Relaxed structures: Fe(110) on AlF3(11−20) (rhombohedral trifluoride structure)

The metal film is strained to fit the substrate, and the learned potential PET-MAD placed it. DFT then relaxed the substrate's upper half and the film's two nearest planes, with the rest of the film rigid.

The substrate's slab alone (8 Al and 24 F atoms), relaxed in r2SCAN+rVV10:
32
Lattice="0.2838 4.9942 0 -6.9337 0 0 0 0 27.8932" pbc="T T F"
F -3.936 0.873 5.5
F -6.182 4.122 5.501
F -1.734 0 6.392
Al -3.481 0.057 6.85
Al -6.637 4.937 6.851
F -5.201 0 7.476
F -0.208 1.531 7.646
F -2.976 3.464 7.646
F -3.035 1.031 8.248
F -0.15 3.963 8.249
F -5.059 2.497 8.707
Al -6.786 2.47 9.167
Al -3.332 2.525 9.167
F -1.592 2.497 9.636
F -6.526 0.996 10.129
F -3.591 3.998 10.129
F -3.709 1.528 10.637
F -6.409 3.466 10.637
F -1.734 0 11.107
Al -3.472 0.032 11.578
Al -6.646 4.962 11.578
F -5.201 0 12.027
F -0.293 1.462 12.497
F -2.891 3.532 12.498
F -3.118 0.965 13.104
F -0.065 4.029 13.104
F -5.059 2.497 13.266
Al -6.778 2.438 13.893
Al -3.339 2.555 13.894
F -1.591 2.497 14.355
F -6.322 1.612 15.238
F -3.796 3.377 15.241

The strained film alone (24 Fe atoms), relaxed in r2SCAN+rVV10:
24
Lattice="0.2838 4.9942 0 -6.9337 0 0 0 0 27.8932" pbc="T T F"
Fe -6.086 0.588 17.457
Fe -3.727 1.421 17.457
Fe -1.369 2.253 17.457
Fe -5.944 3.086 17.457
Fe -3.585 3.918 17.457
Fe -1.227 4.75 17.457
Fe -2.617 0.592 19.471
Fe -0.258 1.424 19.471
Fe -4.833 2.256 19.471
Fe -2.475 3.089 19.471
Fe -0.116 3.921 19.471
Fe -4.691 4.753 19.471
Fe -6.094 0.576 21.506
Fe -3.736 1.409 21.506
Fe -1.377 2.241 21.506
Fe -5.952 3.073 21.506
Fe -3.594 3.906 21.506
Fe -1.235 4.738 21.506
Fe -2.628 0.576 23.525
Fe -0.269 1.409 23.525
Fe -4.844 2.241 23.525
Fe -2.486 3.073 23.525
Fe -0.127 3.906 23.525
Fe -4.702 4.738 23.525
